Relaxed structures from a DFT study of the reaction In (second layer) + Ge (top layer) → In (top layer) + Ge (second layer) (direct exchange between the top two layers; the two bonded atoms swap places directly, with no adatom or vacancy to help) on clean Si(001)-2×1, with its top layer of Ge

They can include metastable forms and reference structures, such as a clean host or a free molecule. Learned potentials proposed many of the starting structures, and made any amorphous part.

A slab (Ge16H32InSi95, net moment 1 μB), relaxed in r2SCAN+rVV10 with the first 64 atoms held:
144
Lattice="15.3748 0 0 0 15.3748 0 0 0 22.5" pbc="T T F"
H 1.922 0.789 6
H 5.766 0.789 6
H 9.609 0.789 6
H 13.453 0.789 6
H 1.922 3.055 6
H 5.766 3.055 6
H 9.609 3.055 6
H 13.453 3.055 6
H 1.922 4.633 6
H 5.766 4.633 6
H 9.609 4.633 6
H 13.453 4.633 6
H 1.922 6.899 6
H 5.766 6.899 6
H 9.609 6.899 6
H 13.453 6.899 6
H 1.922 8.476 6
H 5.766 8.476 6
H 9.609 8.476 6
H 13.453 8.476 6
H 1.922 10.742 6
H 5.766 10.742 6
H 9.609 10.742 6
H 13.453 10.742 6
H 1.922 12.32 6
H 5.766 12.32 6
H 9.609 12.32 6
H 13.453 12.32 6
H 1.922 14.586 6
H 5.766 14.586 6
H 9.609 14.586 6
H 13.453 14.586 6
Si 1.922 1.922 6.968
Si 5.766 1.922 6.968
Si 9.609 1.922 6.968
Si 13.453 1.922 6.968
Si 1.922 5.766 6.968
Si 5.766 5.766 6.968
Si 9.609 5.766 6.968
Si 13.453 5.766 6.968
Si 1.922 9.609 6.968
Si 5.766 9.609 6.968
Si 9.609 9.609 6.968
Si 13.453 9.609 6.968
Si 1.922 13.453 6.968
Si 5.766 13.453 6.968
Si 9.609 13.453 6.968
Si 13.453 13.453 6.968
Si 0 1.922 8.327
Si 3.844 1.922 8.327
Si 7.687 1.922 8.327
Si 11.531 1.922 8.327
Si 0 5.766 8.327
Si 3.844 5.766 8.327
Si 7.687 5.766 8.327
Si 11.531 5.766 8.327
Si 0 9.609 8.327
Si 3.844 9.609 8.327
Si 7.687 9.609 8.327
Si 11.531 9.609 8.327
Si 0 13.453 8.327
Si 3.844 13.453 8.327
Si 7.687 13.453 8.327
Si 11.531 13.453 8.327
Si 3.866 0.004 9.687
Si 7.642 0 9.686
Si 15.334 -0.001 9.68
Si 3.894 3.844 9.678
Si 7.683 3.849 9.691
Si 11.597 3.844 9.676
Si 15.363 3.842 9.679
Si 3.837 7.699 9.669
Si 7.636 7.679 9.699
Si 11.514 7.674 9.7
Si 15.313 7.691 9.676
Si 3.902 11.532 9.691
Si 7.673 11.531 9.685
Si 11.576 11.531 9.687
Si 15.364 11.532 9.683
Si 11.553 15.368 9.678
Si 1.907 0.007 10.964
Si 1.942 3.845 10.957
Si 9.659 3.811 10.957
Si 9.563 7.585 11.027
Si 1.884 7.701 10.955
Si 1.948 11.536 10.965
Si 9.623 11.493 10.972
Si 9.598 15.334 10.956
Si 5.752 0.028 11.127
Si 5.785 3.866 11.109
Si 13.486 3.851 11.118
Si 5.709 7.723 11.094
Si 13.42 7.69 11.106
Si 5.801 11.544 11.136
Si 13.479 11.536 11.114
Si 13.439 15.37 11.106
Si 1.935 1.928 12.302
Si 9.632 1.884 12.268
Si 1.868 5.774 12.275
Si 1.924 9.616 12.304
Si 9.611 9.554 12.29
Si 9.606 13.42 12.314
Si 1.927 13.46 12.297
Si 9.671 5.636 12.406
Si 13.478 1.915 12.491
Si 5.786 1.965 12.522
Si 5.636 5.806 12.452
Si 13.475 5.783 12.51
Si 5.778 9.618 12.539
Si 13.459 9.611 12.498
Si 5.769 13.483 12.522
Si 13.459 13.458 12.512
Si 3.692 5.658 13.748
Si 0.082 1.794 13.788
Si 7.818 1.921 13.752
Si 11.49 2.045 13.758
Si 3.786 2.083 13.8
Si 11.541 5.625 13.836
Si 0.066 5.904 13.79
Si 0.07 9.483 13.792
Si 7.806 9.556 13.806
Si 11.463 9.712 13.761
Si 3.773 9.758 13.806
Si 11.464 13.33 13.795
Si 3.77 13.35 13.792
Si 0.079 13.587 13.789
Si 7.75 13.694 13.816
In 7.541 6.215 14.102
Ge 2.917 0.031 14.602
Ge 10.596 0.019 14.598
Ge 0.929 3.85 14.597
Ge 8.816 3.962 14.624
Ge 2.882 7.712 14.598
Ge 0.933 11.534 14.601
Ge 8.668 11.648 14.583
Ge 10.637 7.681 14.67
Ge 0.534 0.006 15.405
Ge 8.228 0.133 15.418
Ge 11.17 3.806 15.435
Ge 3.311 3.884 15.397
Ge 0.507 7.694 15.409
Ge 11.03 11.516 15.394
Ge 3.315 11.556 15.408
Ge 8.415 8.087 15.76

A slab (Ge16H32InSi95, net moment 1 μB), relaxed in r2SCAN+rVV10 with the first 64 atoms held:
144
Lattice="15.3748 0 0 0 15.3748 0 0 0 22.5" pbc="T T F"
H 1.922 0.789 6
H 5.766 0.789 6
H 9.609 0.789 6
H 13.453 0.789 6
H 1.922 3.055 6
H 5.766 3.055 6
H 9.609 3.055 6
H 13.453 3.055 6
H 1.922 4.633 6
H 5.766 4.633 6
H 9.609 4.633 6
H 13.453 4.633 6
H 1.922 6.899 6
H 5.766 6.899 6
H 9.609 6.899 6
H 13.453 6.899 6
H 1.922 8.476 6
H 5.766 8.476 6
H 9.609 8.476 6
H 13.453 8.476 6
H 1.922 10.742 6
H 5.766 10.742 6
H 9.609 10.742 6
H 13.453 10.742 6
H 1.922 12.32 6
H 5.766 12.32 6
H 9.609 12.32 6
H 13.453 12.32 6
H 1.922 14.586 6
H 5.766 14.586 6
H 9.609 14.586 6
H 13.453 14.586 6
Si 1.922 1.922 6.968
Si 5.766 1.922 6.968
Si 9.609 1.922 6.968
Si 13.453 1.922 6.968
Si 1.922 5.766 6.968
Si 5.766 5.766 6.968
Si 9.609 5.766 6.968
Si 13.453 5.766 6.968
Si 1.922 9.609 6.968
Si 5.766 9.609 6.968
Si 9.609 9.609 6.968
Si 13.453 9.609 6.968
Si 1.922 13.453 6.968
Si 5.766 13.453 6.968
Si 9.609 13.453 6.968
Si 13.453 13.453 6.968
Si 0 1.922 8.327
Si 3.844 1.922 8.327
Si 7.687 1.922 8.327
Si 11.531 1.922 8.327
Si 0 5.766 8.327
Si 3.844 5.766 8.327
Si 7.687 5.766 8.327
Si 11.531 5.766 8.327
Si 0 9.609 8.327
Si 3.844 9.609 8.327
Si 7.687 9.609 8.327
Si 11.531 9.609 8.327
Si 0 13.453 8.327
Si 3.844 13.453 8.327
Si 7.687 13.453 8.327
Si 11.531 13.453 8.327
Si 3.895 0 9.685
Si 7.673 0.001 9.684
Si 11.58 0 9.685
Si 15.36 0 9.684
Si 3.853 3.841 9.679
Si 7.646 3.848 9.692
Si 11.547 3.843 9.679
Si 15.326 3.841 9.68
Si 3.892 7.688 9.684
Si 7.676 7.687 9.688
Si 11.577 7.688 9.689
Si 15.358 7.688 9.682
Si 3.854 11.532 9.681
Si 7.644 11.528 9.692
Si 11.546 11.532 9.681
Si 15.326 11.533 9.681
Si 1.944 0 10.963
Si 9.629 0.004 10.965
Si 1.898 3.842 10.963
Si 9.602 3.861 10.976
Si 1.941 7.689 10.961
Si 9.628 7.69 10.98
Si 1.898 11.531 10.964
Si 9.599 11.521 10.975
Si 5.791 0.001 11.122
Si 5.736 3.838 11.109
Si 13.432 3.837 11.108
Si 5.787 7.69 11.117
Si 13.476 7.686 11.117
Si 5.737 11.531 11.113
Si 13.431 11.535 11.108
Si 13.475 15.372 11.12
Si 1.922 1.921 12.301
Si 9.613 1.931 12.299
Si 1.908 5.766 12.294
Si 9.62 5.776 12.33
Si 1.915 9.609 12.301
Si 9.6 9.606 12.332
Si 1.92 13.453 12.298
Si 9.609 13.453 12.299
Si 5.763 1.925 12.52
Si 13.453 1.921 12.51
Si 5.722 5.76 12.498
Si 13.449 5.753 12.5
Si 5.754 9.613 12.515
Si 13.448 9.618 12.498
Si 5.759 13.449 12.515
Si 13.449 13.45 12.514
Si 3.767 1.791 13.798
Si 11.46 1.804 13.792
Si 7.767 2.043 13.786
Si 0.071 2.05 13.791
Si 0.061 5.635 13.782
Ge 7.722 5.582 13.802
Si 3.746 5.895 13.789
Si 11.492 5.916 13.822
Si 3.762 9.474 13.794
Si 11.488 9.451 13.82
Si 0.061 9.738 13.785
Si 7.742 9.78 13.768
Si 0.07 13.322 13.79
Si 7.757 13.317 13.785
Si 3.764 13.577 13.794
Si 11.452 13.564 13.794
Ge 0.931 -0.001 14.601
Ge 2.896 3.841 14.602
Ge 10.6 3.858 14.618
Ge 0.915 7.687 14.599
Ge 2.9 11.525 14.601
Ge 10.584 11.504 14.606
Ge 8.648 15.362 14.596
In 8.856 7.718 14.979
Ge 0.514 3.846 15.402
Ge 3.3 7.684 15.41
Ge 0.518 11.527 15.402
Ge 8.209 11.538 15.433
Ge 3.314 15.37 15.408
Ge 11.017 15.372 15.408
Ge 8.238 3.78 15.489
Ge 11.462 7.684 15.532

A slab (Ge16H32InSi95, net moment 1 μB), relaxed in r2SCAN+rVV10 with the first 64 atoms held:
144
Lattice="15.3748 0 0 0 15.3748 0 0 0 22.5" pbc="T T F"
H 1.922 0.789 6
H 5.766 0.789 6
H 9.609 0.789 6
H 13.453 0.789 6
H 1.922 3.055 6
H 5.766 3.055 6
H 9.609 3.055 6
H 13.453 3.055 6
H 1.922 4.633 6
H 5.766 4.633 6
H 9.609 4.633 6
H 13.453 4.633 6
H 1.922 6.899 6
H 5.766 6.899 6
H 9.609 6.899 6
H 13.453 6.899 6
H 1.922 8.476 6
H 5.766 8.476 6
H 9.609 8.476 6
H 13.453 8.476 6
H 1.922 10.742 6
H 5.766 10.742 6
H 9.609 10.742 6
H 13.453 10.742 6
H 1.922 12.32 6
H 5.766 12.32 6
H 9.609 12.32 6
H 13.453 12.32 6
H 1.922 14.586 6
H 5.766 14.586 6
H 9.609 14.586 6
H 13.453 14.586 6
Si 1.922 1.922 6.968
Si 5.766 1.922 6.968
Si 9.609 1.922 6.968
Si 13.453 1.922 6.968
Si 1.922 5.766 6.968
Si 5.766 5.766 6.968
Si 9.609 5.766 6.968
Si 13.453 5.766 6.968
Si 1.922 9.609 6.968
Si 5.766 9.609 6.968
Si 9.609 9.609 6.968
Si 13.453 9.609 6.968
Si 1.922 13.453 6.968
Si 5.766 13.453 6.968
Si 9.609 13.453 6.968
Si 13.453 13.453 6.968
Si 0 1.922 8.327
Si 3.844 1.922 8.327
Si 7.687 1.922 8.327
Si 11.531 1.922 8.327
Si 0 5.766 8.327
Si 3.844 5.766 8.327
Si 7.687 5.766 8.327
Si 11.531 5.766 8.327
Si 0 9.609 8.327
Si 3.844 9.609 8.327
Si 7.687 9.609 8.327
Si 11.531 9.609 8.327
Si 0 13.453 8.327
Si 3.844 13.453 8.327
Si 7.687 13.453 8.327
Si 11.531 13.453 8.327
Si 7.686 0.002 9.69
Si 11.578 -0.001 9.686
Si 15.358 0 9.684
Si 3.856 3.842 9.685
Si 7.647 3.845 9.682
Si 11.546 3.844 9.683
Si 15.325 3.844 9.678
Si 3.887 7.69 9.679
Si 7.684 7.685 9.689
Si 11.574 7.688 9.687
Si 15.356 7.688 9.683
Si 3.857 11.53 9.686
Si 7.635 11.531 9.685
Si 11.544 11.532 9.683
Si 15.324 11.531 9.683
Si 3.891 15.372 9.681
Si 1.943 0 10.963
Si 9.639 0.022 10.989
Si 1.896 3.842 10.964
Si 9.59 3.848 10.968
Si 1.939 7.688 10.962
Si 9.634 7.665 10.988
Si 1.898 11.53 10.964
Si 9.585 11.533 10.964
Si 13.473 0.006 11.118
Si 5.749 3.841 11.109
Si 13.437 3.846 11.111
Si 5.786 7.698 11.102
Si 13.471 7.682 11.118
Si 5.742 11.528 11.124
Si 13.429 11.532 11.116
Si 5.79 15.364 11.107
Si 1.919 1.92 12.301
Si 9.665 1.948 12.325
Si 9.669 5.745 12.329
Si 1.908 5.766 12.298
Si 1.919 9.608 12.3
Si 9.609 9.607 12.299
Si 1.919 13.453 12.298
Si 9.606 13.457 12.306
Si 5.748 1.913 12.498
Si 13.437 1.926 12.513
Si 5.717 5.774 12.483
Si 13.433 5.765 12.518
Si 5.763 9.602 12.525
Si 13.455 9.61 12.508
Si 5.762 13.452 12.523
Si 13.456 13.453 12.51
Si 7.751 1.899 13.748
Si 3.766 1.79 13.794
Si 11.484 2.016 13.844
Si 0.061 2.056 13.783
Si 0.056 5.631 13.783
Ge 7.716 5.741 13.81
Si 11.477 5.7 13.845
Si 3.75 5.897 13.789
Si 3.765 9.476 13.798
Si 11.462 9.474 13.788
Si 0.071 9.735 13.792
Si 7.764 9.759 13.797
Si 0.073 13.326 13.792
Si 7.754 13.281 13.806
Si 3.763 13.582 13.795
Si 11.463 13.592 13.79
Ge 0.924 0.009 14.599
Ge 2.9 3.841 14.601
Ge 0.922 7.677 14.6
Ge 8.747 7.763 14.628
Ge 2.903 11.529 14.603
Ge 10.576 11.533 14.609
Ge 8.716 15.295 14.595
In 9.039 3.786 15.091
Ge 3.309 0 15.408
Ge 11.064 0.063 15.367
Ge 0.51 3.843 15.401
Ge 11.098 7.638 15.395
Ge 3.306 7.683 15.41
Ge 0.521 11.53 15.405
Ge 8.206 11.52 15.444
Ge 11.633 3.853 15.521

A slab (Ge16H32InSi95, net moment 1 μB), relaxed in r2SCAN+rVV10 with the first 64 atoms held:
144
Lattice="15.3748 0 0 0 15.3748 0 0 0 22.5" pbc="T T F"
H 1.922 0.789 6
H 5.766 0.789 6
H 9.609 0.789 6
H 13.453 0.789 6
H 1.922 3.055 6
H 5.766 3.055 6
H 9.609 3.055 6
H 13.453 3.055 6
H 1.922 4.633 6
H 5.766 4.633 6
H 9.609 4.633 6
H 13.453 4.633 6
H 1.922 6.899 6
H 5.766 6.899 6
H 9.609 6.899 6
H 13.453 6.899 6
H 1.922 8.476 6
H 5.766 8.476 6
H 9.609 8.476 6
H 13.453 8.476 6
H 1.922 10.742 6
H 5.766 10.742 6
H 9.609 10.742 6
H 13.453 10.742 6
H 1.922 12.32 6
H 5.766 12.32 6
H 9.609 12.32 6
H 13.453 12.32 6
H 1.922 14.586 6
H 5.766 14.586 6
H 9.609 14.586 6
H 13.453 14.586 6
Si 1.922 1.922 6.968
Si 5.766 1.922 6.968
Si 9.609 1.922 6.968
Si 13.453 1.922 6.968
Si 1.922 5.766 6.968
Si 5.766 5.766 6.968
Si 9.609 5.766 6.968
Si 13.453 5.766 6.968
Si 1.922 9.609 6.968
Si 5.766 9.609 6.968
Si 9.609 9.609 6.968
Si 13.453 9.609 6.968
Si 1.922 13.453 6.968
Si 5.766 13.453 6.968
Si 9.609 13.453 6.968
Si 13.453 13.453 6.968
Si 0 1.922 8.327
Si 3.844 1.922 8.327
Si 7.687 1.922 8.327
Si 11.531 1.922 8.327
Si 0 5.766 8.327
Si 3.844 5.766 8.327
Si 7.687 5.766 8.327
Si 11.531 5.766 8.327
Si 0 9.609 8.327
Si 3.844 9.609 8.327
Si 7.687 9.609 8.327
Si 11.531 9.609 8.327
Si 0 13.453 8.327
Si 3.844 13.453 8.327
Si 7.687 13.453 8.327
Si 11.531 13.453 8.327
Si 3.903 -0.001 9.691
Si 7.673 0 9.685
Si 11.577 -0.001 9.687
Si 15.365 -0.001 9.683
Si 3.837 3.832 9.67
Si 15.313 3.84 9.676
Si 7.635 3.852 9.699
Si 11.514 3.857 9.7
Si 3.893 7.687 9.678
Si 7.683 7.682 9.691
Si 11.597 7.686 9.676
Si 15.363 7.689 9.679
Si 3.865 11.527 9.686
Si 7.642 11.531 9.685
Si 11.553 11.537 9.677
Si 15.334 11.532 9.68
Si 9.624 0.036 10.972
Si 1.884 3.83 10.956
Si 9.562 3.943 11.028
Si 1.942 7.687 10.957
Si 9.658 7.719 10.957
Si 1.907 11.524 10.964
Si 9.598 11.572 10.956
Si 1.949 15.37 10.964
Si 5.709 3.808 11.096
Si 13.42 3.841 11.106
Si 5.785 7.666 11.109
Si 13.486 7.68 11.119
Si 5.751 11.504 11.126
Si 13.439 11.536 11.106
Si 5.802 15.362 11.136
Si 13.479 15.37 11.114
Si 1.926 1.915 12.305
Si 9.613 1.974 12.29
Si 1.867 5.757 12.275
Si 1.935 9.603 12.303
Si 9.632 9.647 12.266
Si 1.928 13.447 12.297
Si 9.608 13.485 12.315
Si 9.674 5.893 12.406
Si 5.78 1.912 12.539
Si 13.46 1.92 12.498
Si 5.634 5.728 12.453
Si 13.476 5.749 12.511
Si 5.784 9.568 12.521
Si 13.477 9.616 12.492
Si 5.77 13.423 12.524
Si 13.46 13.448 12.513
Si 3.691 5.875 13.748
Si 7.817 9.608 13.75
Si 3.775 1.775 13.806
Si 11.466 1.822 13.762
Si 0.07 2.044 13.792
Si 7.808 1.969 13.806
Si 0.065 5.624 13.792
Si 11.542 5.909 13.837
Si 3.785 9.45 13.801
Si 11.488 9.491 13.757
Si 0.082 9.734 13.789
Si 7.751 13.207 13.819
Si 0.08 13.315 13.789
Si 3.771 13.557 13.793
Si 11.466 13.579 13.796
In 7.539 5.307 14.103
Ge 2.883 3.821 14.597
Ge 8.818 7.567 14.611
Ge 0.928 7.678 14.599
Ge 2.917 11.502 14.604
Ge 10.597 11.517 14.599
Ge 8.67 15.253 14.582
Ge 0.934 15.368 14.6
Ge 10.641 3.853 14.671
Ge 11.032 0.019 15.394
Ge 0.508 3.833 15.409
Ge 3.311 7.649 15.399
Ge 11.168 7.727 15.434
Ge 8.228 11.394 15.419
Ge 0.533 11.523 15.405
Ge 3.314 15.352 15.408
Ge 8.419 3.438 15.758
